Relaxed structures from a DFT study of the midpoint of the slip by 1/2[1-11] on (110) in a random bcc W0.75Ta0.25 alloy

They can include metastable forms and reference structures, such as a clean host or a free molecule. Learned potentials proposed many of the starting structures, and made any amorphous part.

The alloy (18 Ta and 54 W atoms), relaxed in r2SCAN with the slip held at 50% of its length:
72
Lattice="7.3829 -5.2205 0 1.8457 10.4411 0 -1.3843 0 13.7523" pbc="T T T"
W 6.847 -3.902 1.243
Ta 2.308 1.303 1.229
W 1.378 3.923 1.231
W 3.276 -1.309 1.306
W 5.994 -1.315 1.269
W 5.134 1.308 1.252
W 7.87 1.284 1.292
W 4.128 3.918 1.269
Ta 6.884 3.916 1.291
W 3.244 6.507 1.292
W 5.98 6.536 1.329
Ta 2.335 9.159 1.294
W 5.054 -2.614 3.549
W 4.174 -0.016 3.545
W 6.901 0.018 3.527
Ta 0.442 2.608 3.537
Ta 3.279 2.602 3.527
Ta 2.294 5.232 3.534
W 1.387 -0.021 3.555
W 6.019 2.598 3.553
W 5.093 5.225 3.555
W 7.849 5.218 3.564
W 1.369 7.839 3.572
W 4.155 7.848 3.557
W 6.896 -3.94 5.818
W 3.228 -1.324 5.809
Ta 6.008 -1.304 5.799
Ta 2.289 1.28 5.797
W 5.084 1.309 5.796
W 7.832 1.308 5.801
W 1.398 3.928 5.822
W 4.168 3.905 5.791
W 6.924 3.926 5.795
Ta 3.245 6.537 5.816
W 6.027 6.542 5.795
W 2.296 9.149 5.806
W 4.172 -0.007 8.043
W 1.398 7.83 8.026
W 5.072 -2.621 8.071
W 1.383 0 8.061
W 6.926 -0.018 8.065
W 0.441 2.612 8.053
Ta 3.221 2.622 8.078
Ta 6.031 2.598 8.064
W 2.277 5.23 8.082
Ta 5.069 5.238 8.053
W 7.858 5.223 8.059
W 4.147 7.846 8.057
Ta 3.256 -1.304 10.302
W 6.015 -1.31 10.306
W -0.462 1.325 10.302
W 2.291 1.316 10.315
W 5.035 1.292 10.321
W 1.386 3.895 10.31
W 4.154 3.915 10.345
W 6.91 3.952 10.315
Ta 0.442 6.524 10.318
W 3.245 6.502 10.314
W 6.013 6.523 10.329
Ta 2.294 9.138 10.31
W 0.454 2.622 12.534
W 5.127 -2.588 12.552
W 1.379 0.011 12.581
W 4.147 0.003 12.591
W 6.924 -0.028 12.593
W 3.171 2.611 12.582
Ta 5.945 2.588 12.597
W 2.304 5.191 12.583
W 5.078 5.235 12.606
W 7.835 5.256 12.577
Ta 1.386 7.811 12.636
Ta 4.204 7.828 12.632

The alloy (18 Ta and 54 W atoms), relaxed in r2SCAN with the slip held at 50% of its length:
72
Lattice="7.3829 -5.2205 0 1.8457 10.4411 0 0.4614 -1.3051 13.7513" pbc="T T T"
W 5.517 -3.876 1.1
W 4.666 -1.306 1.124
W 7.374 -1.307 1.071
Ta 3.682 1.324 1.071
W 6.496 1.316 1.079
W 0.864 1.355 1.08
W 2.741 3.923 1.055
W 5.532 3.898 1.081
W 1.858 6.468 1.112
W 4.618 6.459 1.129
Ta 1.883 -1.295 1.169
Ta 8.302 3.927 1.178
W 6.887 -3.952 3.536
Ta 2.274 1.297 3.53
Ta 5.138 1.259 3.491
W 7.89 1.327 3.537
W 1.353 3.963 3.499
Ta 4.117 3.957 3.49
W 6.005 6.526 3.544
W 6.03 -1.358 3.558
W 3.265 -1.346 3.563
W 6.905 3.914 3.575
W 3.226 6.596 3.563
W 2.308 9.133 3.616
W 5.073 -2.635 5.824
Ta 7.856 -2.611 5.806
W 1.369 -0.024 5.839
Ta 4.142 -0.022 5.806
W 6.929 0.005 5.801
W 3.244 2.629 5.821
W 6.004 2.601 5.791
W 8.77 2.616 5.815
W 2.29 5.224 5.806
Ta 5.08 5.235 5.821
W 7.872 5.239 5.816
W 4.148 7.838 5.83
W 3.245 6.523 8.04
W 6.921 -3.925 8.085
W 3.231 -1.302 8.081
W 6.016 -1.31 8.058
W 2.289 1.308 8.063
Ta 5.064 1.318 8.084
Ta 7.871 1.29 8.072
W 1.389 3.897 8.072
W 4.121 3.922 8.088
Ta 6.914 3.932 8.056
W 5.994 6.54 8.072
W 2.323 9.14 8.075
Ta 5.103 -2.611 10.31
W 7.864 -2.619 10.324
W 1.374 0.025 10.325
W 4.131 0.012 10.335
W 6.889 -0.018 10.326
W 3.227 2.592 10.319
W 6.001 2.61 10.349
W 8.756 2.651 10.326
Ta 2.294 5.214 10.32
W 5.093 5.194 10.317
W 7.857 5.219 10.336
Ta 4.139 7.839 10.325
W 6.927 -3.915 12.567
W 3.23 -1.279 12.564
W 5.999 -1.301 12.582
W 2.302 1.31 12.574
W 5.059 1.328 12.553
Ta 7.822 1.298 12.578
W 1.383 3.877 12.581
W 4.157 3.893 12.57
W 6.925 3.915 12.601
Ta 3.22 6.514 12.632
Ta 6.008 6.515 12.606
W 2.305 9.164 12.587

The alloy (18 Ta and 54 W atoms), relaxed in r2SCAN with the slip held at 50% of its length:
72
Lattice="7.3829 -5.2205 0 1.8457 10.4411 0 -0.4614 1.3051 13.7528" pbc="T T T"
W 4.656 -1.322 1.101
W 7.39 -1.316 1.086
W 0.894 1.319 1.088
Ta 3.684 1.304 1.084
W 6.462 1.299 1.094
W 2.766 3.928 1.08
W 5.519 3.93 1.093
Ta 8.289 3.929 1.118
W 1.838 6.499 1.109
W 4.62 6.511 1.104
W 7.384 6.542 1.1
Ta 3.722 9.146 1.111
W 5.541 -0.057 3.312
W 0.904 5.256 3.337
W 5.553 7.817 3.343
W 6.441 -2.608 3.371
W 2.787 -0.047 3.403
Ta 1.812 2.617 3.376
Ta 4.674 2.571 3.41
W 7.4 2.607 3.389
W 6.481 5.228 3.369
Ta 3.686 5.264 3.386
W 2.733 7.88 3.376
W 1.85 10.449 3.379
W 5.111 -2.607 5.792
W 1.365 0.031 5.817
W 4.143 -0.02 5.799
Ta 6.916 0.002 5.773
W 0.43 2.57 5.841
Ta 3.212 2.602 5.819
W 6.023 2.645 5.844
W 5.103 5.177 5.805
W 7.856 5.225 5.802
W 2.306 5.251 5.818
W 1.378 7.831 5.824
Ta 4.169 7.828 5.778
W 2.331 9.129 8.042
W 6.939 -3.912 8.087
W 3.224 -1.29 8.07
W 5.998 -1.313 8.087
W 2.308 1.303 8.094
W 5.089 1.295 8.07
W 7.852 1.28 8.082
W 1.362 3.917 8.076
Ta 4.134 3.934 8.108
Ta 6.948 3.905 8.091
W 3.203 6.532 8.099
Ta 5.99 6.552 8.064
W 5.089 -2.611 10.345
Ta 1.374 0.009 10.326
Ta 4.184 -0.003 10.316
W 6.942 -0.01 10.341
W 0.452 2.637 10.336
W 5.964 2.591 10.34
W 2.301 5.202 10.341
W 7.832 5.263 10.329
Ta 1.37 7.822 10.326
W 4.169 7.802 10.325
W 3.21 2.624 10.357
W 5.074 5.224 10.365
W 6.921 -3.885 12.588
Ta 3.243 -1.322 12.609
W 6.013 -1.31 12.582
W 2.317 1.336 12.572
W 5.086 1.306 12.603
W 7.837 1.269 12.601
W 1.38 3.924 12.598
W 4.139 3.937 12.58
Ta 6.893 3.907 12.583
W 3.223 6.507 12.588
W 5.997 6.525 12.607
Ta 2.289 9.125 12.618

The alloy (18 Ta and 54 W atoms), relaxed in r2SCAN with the slip held at 50% of its length:
72
Lattice="7.3829 -5.2205 0 1.8457 10.4411 0 1.3843 0 13.7512" pbc="T T T"
W 4.653 -1.316 1.124
W 7.383 -1.311 1.104
W 0.887 1.323 1.096
Ta 3.684 1.301 1.1
W 6.467 1.292 1.108
W 2.764 3.927 1.083
W 5.533 3.923 1.093
Ta 8.291 3.926 1.127
W 1.838 6.498 1.118
W 4.627 6.51 1.114
W 7.382 6.548 1.112
Ta 3.716 9.148 1.131
W 8.288 0.012 3.348
W 6.44 -2.61 3.36
W 2.765 -0.02 3.386
W 5.549 -0.019 3.369
Ta 1.83 2.61 3.379
Ta 4.664 2.603 3.369
W 7.397 2.598 3.364
Ta 3.691 5.23 3.352
W 6.477 5.228 3.367
W 9.227 5.23 3.365
W 2.759 7.834 3.379
W 5.541 7.84 3.356
W 4.585 -1.327 5.637
W 6.51 1.311 5.625
W 5.575 3.931 5.628
W 8.298 3.91 5.59
W 1.82 6.501 5.585
W 7.401 6.554 5.588
W 3.659 9.156 5.633
Ta 7.389 -1.32 5.661
W 0.868 1.267 5.664
Ta 3.697 1.29 5.685
W 2.821 3.934 5.675
Ta 4.617 6.549 5.67
Ta 8.818 2.591 8.025
Ta 7.841 5.237 8.02
W 5.081 -2.601 8.051
W 7.849 -2.629 8.113
W 1.438 0.007 8.087
W 4.166 0.004 8.101
W 6.919 0.007 8.086
W 3.167 2.615 8.125
Ta 5.937 2.616 8.059
W 2.306 5.194 8.065
W 5.027 5.221 8.106
W 4.211 7.851 8.069
Ta 3.227 -1.302 10.345
Ta 6.029 -1.303 10.334
W 7.809 1.296 10.331
W 9.673 3.954 10.327
Ta 3.214 6.519 10.336
W 6.025 6.49 10.337
W 6.93 -3.925 10.353
W 8.78 -1.31 10.369
W 2.297 1.329 10.363
W 5.055 1.326 10.374
W 4.147 3.896 10.352
W 6.924 3.915 10.351
Ta 5.087 -2.627 12.622
W 7.852 -2.614 12.6
W 1.38 0.029 12.601
W 4.162 0.033 12.59
W 6.928 0.005 12.616
W 3.225 2.62 12.614
W 5.989 2.63 12.586
Ta 8.741 2.601 12.583
W 2.299 5.187 12.611
W 5.075 5.201 12.599
W 7.847 5.216 12.609
Ta 4.135 7.819 12.627

The alloy (18 Ta and 54 W atoms), relaxed in r2SCAN with the slip held at 50% of its length:
72
Lattice="7.3829 -5.2205 0 1.8457 10.4411 0 -1.3843 0 13.7526" pbc="T T T"
W 5.535 -3.892 1.126
Ta 1.873 -1.295 1.138
W 4.653 -1.318 1.132
W 7.383 -1.313 1.115
W 0.885 1.318 1.099
Ta 3.683 1.297 1.104
W 6.468 1.295 1.124
W 2.764 3.928 1.089
W 5.532 3.926 1.111
Ta 8.292 3.926 1.142
W 1.838 6.501 1.132
W 4.625 6.514 1.125
W 3.706 -2.605 3.368
W 6.442 -2.617 3.369
W -0.002 0.004 3.384
W 2.77 -0.023 3.385
W 5.554 -0.015 3.372
Ta 1.828 2.613 3.374
Ta 4.658 2.613 3.374
W 7.397 2.6 3.387
W 0.904 5.238 3.357
Ta 3.681 5.231 3.363
W 6.478 5.224 3.386
W 2.754 7.832 3.395
W 5.564 -3.904 5.618
W 1.845 -1.296 5.607
W 4.61 -1.322 5.631
Ta 7.377 -1.302 5.628
W 0.899 1.277 5.641
Ta 3.68 1.285 5.636
W 6.469 1.316 5.632
W 5.554 3.904 5.633
W 8.318 3.92 5.626
W 1.829 6.529 5.622
Ta 4.627 6.535 5.648
W 2.778 3.933 5.661
W 3.688 -2.597 7.884
W 6.454 -2.616 7.908
W 0.048 0.015 7.86
W 2.758 0.011 7.894
W 5.541 -0.019 7.918
W 1.789 2.607 7.895
Ta 7.443 2.611 7.911
W 0.921 5.187 7.909
W 3.632 5.226 7.924
Ta 6.464 5.242 7.921
W 2.825 7.827 7.866
Ta 4.587 2.619 7.955
Ta 3.285 -1.29 10.298
W -0.484 1.335 10.322
W 2.302 1.334 10.35
Ta 0.449 6.488 10.336
W 3.27 6.515 10.333
Ta 2.26 9.146 10.293
W 6.054 -1.312 10.363
W 5.038 1.269 10.357
W 1.405 3.885 10.353
W 4.154 3.932 10.384
W 6.853 3.934 10.355
W 5.994 6.533 10.368
W 5.089 -2.611 12.605
W 1.39 0.027 12.584
W 4.16 -0.004 12.629
W 6.916 -0.034 12.626
W 0.463 2.614 12.619
W 3.218 2.62 12.604
Ta 5.967 2.601 12.609
W 2.306 5.201 12.615
W 5.075 5.221 12.633
W 7.845 5.253 12.611
Ta 1.365 7.828 12.63
Ta 4.161 7.824 12.624

The alloy (18 Ta and 54 W atoms), relaxed in r2SCAN with the slip held at 50% of its length:
72
Lattice="7.3829 -5.2205 0 1.8457 10.4411 0 0.4614 -1.3051 13.7487" pbc="T T T"
W 5.529 -3.887 1.139
Ta 1.87 -1.302 1.146
W 4.647 -1.319 1.148
W 7.383 -1.314 1.128
W 0.881 1.327 1.125
Ta 3.684 1.303 1.129
W 6.478 1.294 1.132
W 2.765 3.928 1.101
W 5.538 3.924 1.124
Ta 8.296 3.918 1.145
W 1.844 6.498 1.131
W 4.618 6.515 1.123
W 7.382 -5.219 3.401
W 3.702 -2.604 3.381
W 6.437 -2.616 3.384
W 2.766 -0.025 3.403
W 5.553 -0.016 3.385
W 8.289 0.018 3.367
Ta 1.824 2.613 3.391
Ta 4.66 2.613 3.382
W 7.405 2.6 3.395
Ta 3.68 5.233 3.369
W 6.479 5.226 3.391
W 2.757 7.832 3.405
W 5.567 -3.897 5.63
W 1.841 -1.297 5.639
W 4.609 -1.325 5.648
Ta 7.385 -1.302 5.64
Ta 3.67 1.279 5.642
W 6.468 1.308 5.639
W 5.554 3.908 5.629
W 8.313 3.922 5.63
W 1.835 6.529 5.638
W 0.895 1.28 5.662
W 2.779 3.931 5.667
Ta 4.631 6.539 5.653
W 7.408 -5.224 7.894
W 3.685 -2.589 7.9
W 6.455 -2.612 7.918
W 2.768 0 7.912
W 5.545 -0.009 7.889
W 8.306 -0.02 7.905
W 1.819 2.615 7.89
Ta 4.599 2.621 7.92
Ta 7.418 2.594 7.902
W 3.663 5.226 7.913
Ta 6.461 5.233 7.879
W 2.788 7.835 7.869
W 5.586 -3.94 10.147
Ta 1.834 6.522 10.143
W 4.659 6.487 10.125
Ta 1.821 -1.317 10.202
Ta 4.64 -1.31 10.206
W 7.408 -1.294 10.178
W 0.92 1.349 10.163
W 3.642 1.335 10.171
W 6.397 1.3 10.165
W 2.772 3.9 10.171
W 5.539 3.913 10.207
W 8.281 3.944 10.181
W 6.938 -3.891 12.597
W 3.222 -1.263 12.624
W 6.021 -1.306 12.643
W 2.306 1.296 12.615
W 5.053 1.297 12.586
Ta 7.797 1.289 12.582
W 1.398 3.877 12.606
W 4.161 3.869 12.619
W 6.919 3.915 12.639
Ta 3.231 6.516 12.562
Ta 6.022 6.538 12.587
W 2.27 9.182 12.632

The alloy (18 Ta and 54 W atoms), relaxed in r2SCAN with the slip held at 50% of its length:
72
Lattice="7.383 -5.2206 0 1.8457 10.4411 0 -1.3843 0 13.75" pbc="T T T"
W 5.994 -1.313 1.243
Ta 5.047 1.32 1.247
W 6.907 -3.918 1.278
W 3.219 -1.29 1.287
W 2.248 1.316 1.257
Ta 7.923 1.273 1.27
W 1.388 3.886 1.279
W 4.109 3.922 1.314
Ta 6.913 3.935 1.27
W 3.292 6.54 1.334
W 5.991 6.533 1.275
W 2.348 9.129 1.256
Ta 5.09 -2.615 3.537
Ta 1.362 0.005 3.542
W 0.48 2.646 3.532
W 7.84 5.213 3.524
Ta 4.155 0.013 3.55
W 6.94 -0.005 3.556
W 3.214 2.628 3.553
W 5.998 2.59 3.557
W 2.308 5.219 3.558
W 5.073 5.202 3.554
W 1.396 7.833 3.563
W 4.148 7.807 3.554
Ta 6.942 -3.913 5.797
W 3.211 -1.303 5.807
W 6.002 -1.281 5.813
W 2.336 1.331 5.807
W 5.084 1.327 5.8
W 7.855 1.272 5.788
W 1.392 3.919 5.805
W 4.135 3.922 5.8
Ta 6.929 3.896 5.809
W 3.214 6.514 5.807
Ta 5.968 6.53 5.816
W 2.324 9.106 5.791
Ta 4.162 -0.011 8.048
W 6.934 -0.011 8.041
W 5.978 2.606 8.048
W 2.307 5.196 8.045
Ta 1.395 7.837 8.046
W 5.093 -2.625 8.074
Ta 1.361 0.008 8.066
W 0.465 2.638 8.072
W 3.22 2.628 8.052
W 5.066 5.212 8.065
W 7.818 5.244 8.092
W 4.186 7.818 8.054
W 3.23 -1.308 10.314
W 5.997 -1.331 10.308
W -0.457 1.304 10.317
W 2.295 1.317 10.32
Ta 5.049 1.312 10.299
W 1.378 3.888 10.303
W 4.149 3.922 10.323
W 6.927 3.945 10.294
Ta 0.449 6.515 10.34
Ta 3.244 6.521 10.293
W 6.016 6.526 10.331
W 2.307 9.153 10.352
W 5.127 -2.633 12.575
W 6.865 -0.071 12.58
W 1.384 0.028 12.586
W 4.157 -0.027 12.571
W 0.473 2.597 12.565
W 3.208 2.61 12.576
Ta 5.991 2.616 12.583
Ta 2.284 5.225 12.638
W 7.843 5.232 12.58
W 5.107 5.254 12.573
W 1.366 7.861 12.611
Ta 4.172 7.856 12.617

The alloy (18 Ta and 54 W atoms), relaxed in r2SCAN with the slip held at 50% of its length:
72
Lattice="7.383 -5.2206 0 1.8457 10.4411 0 0.4614 -1.3051 13.7517" pbc="T T T"
W 4.629 -1.301 1.043
W 0.938 1.294 1.05
W 5.517 -3.841 1.07
W 7.43 -1.364 1.075
W 1.84 -1.29 1.051
W 3.673 1.285 1.096
W 2.786 3.844 1.123
W 5.501 3.956 1.122
Ta 8.275 3.987 1.143
Ta 6.435 1.285 1.172
Ta 1.877 6.488 1.152
W 4.632 6.548 1.156
Ta 6.954 -3.954 3.49
Ta 3.213 -1.313 3.493
Ta 6.008 -1.254 3.491
W 2.326 1.369 3.515
W 1.407 3.948 3.549
W 6.017 6.47 3.541
W 2.31 9.066 3.516
W 7.829 1.305 3.587
W 5.027 1.357 3.585
W 4.147 3.934 3.565
W 6.898 3.878 3.578
W 3.253 6.512 3.602
W 5.066 -2.614 5.796
W 7.838 -2.582 5.815
Ta 1.41 0.004 5.793
W 4.184 0.019 5.802
W 6.922 0.014 5.818
W 3.223 2.623 5.822
W 5.976 2.621 5.827
Ta 8.778 2.592 5.841
W 2.309 5.19 5.809
W 5.063 5.206 5.826
Ta 7.825 5.225 5.826
W 4.18 7.802 5.796
W 6.941 -3.928 8.083
Ta 3.21 -1.295 8.066
Ta 6.007 -1.317 8.059
W 2.31 1.329 8.079
W 5.062 1.32 8.066
W 7.823 1.299 8.07
W 1.392 3.901 8.059
W 4.146 3.892 8.06
W 6.913 3.908 8.078
Ta 3.241 6.534 8.057
W 6.035 6.517 8.06
W 2.287 9.161 8.1
W 5.078 -2.607 10.323
W 7.851 -2.633 10.323
W 1.386 0 10.325
W 4.141 0.015 10.334
Ta 6.899 0.009 10.323
W 3.227 2.578 10.314
W 5.993 2.617 10.332
W 8.763 2.639 10.307
Ta 5.09 5.212 10.292
W 7.858 5.223 10.331
Ta 2.299 5.203 10.355
W 4.147 7.847 10.358
W 6.944 -3.927 12.558
W 3.224 -1.28 12.566
W 5.993 -1.317 12.577
W 2.313 1.294 12.572
W 5.067 1.282 12.593
Ta 7.849 1.317 12.596
W 1.359 3.875 12.6
Ta 4.142 3.906 12.611
W 6.932 3.919 12.585
Ta 6.006 6.528 12.58
W 3.231 6.567 12.596
W 2.299 9.163 12.561

The alloy (18 Ta and 54 W atoms), relaxed in r2SCAN with the slip held at 50% of its length:
72
Lattice="7.383 -5.2206 0 1.8457 10.4411 0 -0.4614 1.3051 13.7525" pbc="T T T"
W 4.62 -1.304 1.097
W 7.389 -1.312 1.081
W 0.93 1.306 1.092
W 3.673 1.315 1.089
Ta 6.434 1.313 1.118
W 2.764 3.895 1.11
W 5.511 3.931 1.101
Ta 8.307 3.944 1.114
Ta 1.868 6.51 1.103
W 4.637 6.516 1.129
W 7.382 6.527 1.068
W 3.71 9.136 1.074
Ta 6.475 -2.665 3.342
W 1.879 2.658 3.334
W 5.509 7.772 3.333
Ta 2.761 0.004 3.391
Ta 5.542 0.02 3.426
W 7.379 2.621 3.408
W 4.598 2.671 3.36
W 0.94 5.212 3.403
W 3.681 5.228 3.373
W 6.452 5.216 3.359
W 2.777 7.836 3.37
W 1.857 10.405 3.354
Ta 5.027 -2.561 5.778
W 1.389 -0.038 5.798
Ta 0.504 2.62 5.791
W 3.278 2.609 5.794
W 6.008 2.605 5.804
W 2.324 5.22 5.829
W 5.059 5.224 5.797
Ta 7.843 5.186 5.797
W 1.393 7.771 5.801
W 4.115 7.827 5.799
W 4.137 0.041 5.862
W 6.934 0.037 5.853
W 6.889 -3.886 8.099
W 3.265 -1.322 8.075
W 6.014 -1.323 8.102
Ta 2.279 1.32 8.09
Ta 5.084 1.3 8.087
W 7.856 1.296 8.079
W 1.385 3.938 8.092
W 4.15 3.931 8.074
W 6.905 3.91 8.076
W 3.23 6.496 8.064
W 5.995 6.515 8.068
Ta 2.314 9.144 8.063
W 5.091 -2.609 10.347
W 4.153 0.002 10.347
W 6.924 -0.026 10.344
W 0.459 2.61 10.346
Ta 5.974 2.619 10.334
W 2.303 5.186 10.324
W 5.072 5.229 10.332
W 7.844 5.252 10.313
Ta 4.174 7.823 10.295
W 1.381 0.018 10.37
W 3.213 2.626 10.35
Ta 1.379 7.813 10.354
W 6.928 -3.892 12.579
Ta 3.244 -1.302 12.606
W 6.019 -1.317 12.59
W 2.3 1.33 12.594
W 5.056 1.291 12.594
W 7.813 1.263 12.6
W 1.381 3.91 12.59
W 4.131 3.899 12.596
Ta 6.927 3.929 12.584
Ta 3.221 6.515 12.607
W 6.015 6.527 12.588
W 2.324 9.175 12.597

The alloy (18 Ta and 54 W atoms), relaxed in r2SCAN with the slip held at 50% of its length:
72
Lattice="7.383 -5.2206 0 1.8457 10.4411 0 1.3843 0 13.7518" pbc="T T T"
W 4.615 -1.308 1.103
W 7.398 -1.321 1.093
W 0.928 1.305 1.105
W 3.674 1.316 1.088
Ta 6.44 1.314 1.119
W 2.772 3.885 1.118
W 5.512 3.937 1.112
Ta 8.306 3.951 1.135
Ta 1.874 6.508 1.112
W 4.631 6.519 1.143
W 7.372 6.537 1.091
W 3.703 9.133 1.089
Ta 6.478 -2.629 3.364
Ta 2.756 0.001 3.359
Ta 5.544 0 3.363
W 8.323 -0.011 3.373
W 1.876 2.636 3.355
W 4.604 2.629 3.365
W 7.379 2.605 3.386
W 3.683 5.226 3.361
W 6.454 5.213 3.368
W 9.225 5.218 3.366
W 2.768 7.845 3.377
W 5.525 7.805 3.356
W 4.624 -1.296 5.635
W 7.382 -1.304 5.638
W 3.759 1.339 5.623
W 6.461 1.342 5.622
W 2.761 3.922 5.628
W 5.479 3.926 5.619
W 1.849 6.497 5.636
W 4.556 6.498 5.588
W 3.746 9.121 5.636
Ta 0.982 1.303 5.657
Ta 8.32 3.894 5.674
Ta 7.318 6.52 5.687
Ta 6.95 -0.003 8.04
W 5.108 5.197 8.044
Ta 4.167 7.831 8.034
W 5.133 -2.578 8.092
W 7.849 -2.625 8.11
W 1.31 0 8.113
Ta 4.086 0.016 8.069
W 3.217 2.63 8.069
W 6.002 2.626 8.06
W 8.738 2.585 8.086
W 2.352 5.205 8.067
W 7.838 5.217 8.119
W 8.775 -1.33 10.349
Ta 7.821 1.304 10.338
W 4.155 3.878 10.332
W 9.688 3.946 10.333
Ta 6.018 6.521 10.308
W 6.937 -3.908 10.374
W 3.22 -1.282 10.374
W 5.997 -1.294 10.35
W 2.304 1.308 10.357
W 5.058 1.317 10.351
W 6.914 3.913 10.359
Ta 3.229 6.51 10.355
Ta 5.082 -2.603 12.616
W 7.861 -2.619 12.605
W 1.389 0.025 12.599
W 4.143 0.026 12.602
W 6.905 -0.017 12.603
W 3.228 2.605 12.598
W 5.983 2.59 12.602
Ta 8.779 2.62 12.596
W 2.28 5.175 12.605
Ta 5.066 5.21 12.614
W 7.859 5.224 12.61
W 4.166 7.871 12.607

The alloy (18 Ta and 54 W atoms), relaxed in r2SCAN with the slip held at 50% of its length:
72
Lattice="7.383 -5.2206 0 1.8457 10.4411 0 -1.3843 0 13.7522" pbc="T T T"
W 5.523 -3.907 1.1
W 1.859 -1.314 1.101
W 4.612 -1.309 1.123
W 7.396 -1.313 1.105
W 0.927 1.308 1.12
W 3.676 1.319 1.108
Ta 6.443 1.316 1.129
W 2.773 3.89 1.132
W 5.513 3.936 1.115
Ta 8.307 3.945 1.139
Ta 1.876 6.506 1.116
W 4.63 6.514 1.153
W 3.683 -2.631 3.373
Ta 6.478 -2.623 3.367
W -0.006 0.003 3.362
Ta 2.748 0.004 3.375
Ta 5.536 -0.002 3.384
W 1.871 2.64 3.366
W 4.6 2.623 3.378
W 7.376 2.599 3.389
W 0.943 5.207 3.386
W 3.697 5.22 3.374
W 6.453 5.213 3.375
W 2.779 7.841 3.39
W 1.863 -1.33 5.634
W 4.595 -1.304 5.642
W 7.388 -1.284 5.645
Ta 0.947 1.307 5.642
W 3.729 1.313 5.638
W 6.477 1.314 5.616
W 2.775 3.92 5.618
W 5.518 3.919 5.616
Ta 8.312 3.902 5.637
W 1.854 6.502 5.603
W 4.59 6.525 5.63
Ta 5.498 -3.904 5.655
W 4.619 2.635 7.849
W 3.696 5.197 7.845
W 3.722 -2.632 7.926
W 6.479 -2.632 7.939
Ta 2.74 0.008 7.939
Ta 5.603 -0.021 7.921
W 1.859 2.638 7.924
W 7.332 2.595 7.875
W 0.986 5.217 7.86
W 6.434 5.213 7.898
Ta 2.746 7.85 7.898
W -0.077 0.03 7.968
Ta 4.985 1.311 10.307
W 1.377 3.887 10.324
W 4.148 3.918 10.311
W 6.925 3.953 10.309
Ta 0.452 6.518 10.309
Ta 3.307 6.51 10.284
W 3.239 -1.306 10.358
W 5.99 -1.344 10.379
W -0.456 1.307 10.409
W 2.242 1.312 10.387
W 6.057 6.532 10.362
W 2.319 9.166 10.377
W 5.09 -2.614 12.626
W 1.382 0.017 12.631
W 4.13 -0.007 12.625
W 6.886 -0.032 12.61
W 0.458 2.609 12.629
W 3.212 2.593 12.614
Ta 6.01 2.621 12.586
Ta 2.295 5.214 12.609
W 5.097 5.224 12.612
W 7.855 5.234 12.614
Ta 4.163 7.827 12.627
W 1.4 7.862 12.61

The alloy (18 Ta and 54 W atoms), relaxed in r2SCAN with the slip held at 50% of its length:
72
Lattice="7.383 -5.2206 0 1.8457 10.4411 0 0.4614 -1.3051 13.7483" pbc="T T T"
W 5.519 -3.901 1.101
W 1.862 -1.306 1.118
W 4.61 -1.306 1.133
W 7.394 -1.319 1.113
W 0.93 1.308 1.133
W 3.68 1.313 1.125
Ta 6.448 1.306 1.147
W 2.772 3.892 1.141
W 5.509 3.941 1.13
Ta 1.878 6.499 1.125
Ta 8.302 3.951 1.157
W 4.63 6.515 1.156
W 7.372 -5.217 3.37
W 3.683 -2.636 3.381
Ta 6.477 -2.622 3.369
Ta 2.749 0.005 3.385
Ta 5.541 -0.002 3.399
W 8.328 -0.011 3.403
W 1.873 2.643 3.376
W 4.603 2.626 3.396
W 7.374 2.596 3.407
W 3.695 5.221 3.388
W 6.45 5.213 3.386
W 2.778 7.838 3.402
W 1.86 -1.335 5.631
W 4.598 -1.307 5.646
Ta 0.942 1.307 5.639
W 3.724 1.325 5.647
W 6.473 1.324 5.641
W 2.779 3.918 5.642
W 5.517 3.926 5.638
W 1.857 6.495 5.628
W 4.596 6.517 5.64
Ta 5.502 -3.907 5.657
W 7.391 -1.284 5.658
Ta 8.308 3.901 5.65
W 7.356 -5.195 7.927
W 3.719 -2.618 7.897
W 6.473 -2.622 7.914
Ta 2.748 0.005 7.904
Ta 5.551 -0.011 7.899
W 8.319 -0.01 7.88
W 1.853 2.632 7.909
W 4.615 2.622 7.887
W 7.364 2.603 7.891
W 3.689 5.196 7.881
W 6.444 5.22 7.904
Ta 2.774 7.837 7.891
W 2.77 3.868 10.12
W 5.553 3.933 10.135
W 5.572 -3.906 10.17
W 1.825 -1.267 10.205
W 4.607 -1.32 10.184
W 7.385 -1.345 10.158
W 0.933 1.311 10.168
W 3.668 1.311 10.193
Ta 6.422 1.315 10.193
W 8.3 3.953 10.152
Ta 1.847 6.499 10.198
Ta 4.623 6.529 10.172
W 6.952 -3.917 12.604
W 3.225 -1.27 12.618
W 5.986 -1.305 12.6
W 2.298 1.291 12.625
W 5.036 1.263 12.64
Ta 7.834 1.299 12.613
W 1.358 3.872 12.577
Ta 4.147 3.92 12.573
W 6.946 3.917 12.599
Ta 6.023 6.533 12.608
W 3.241 6.582 12.631
W 2.314 9.142 12.603
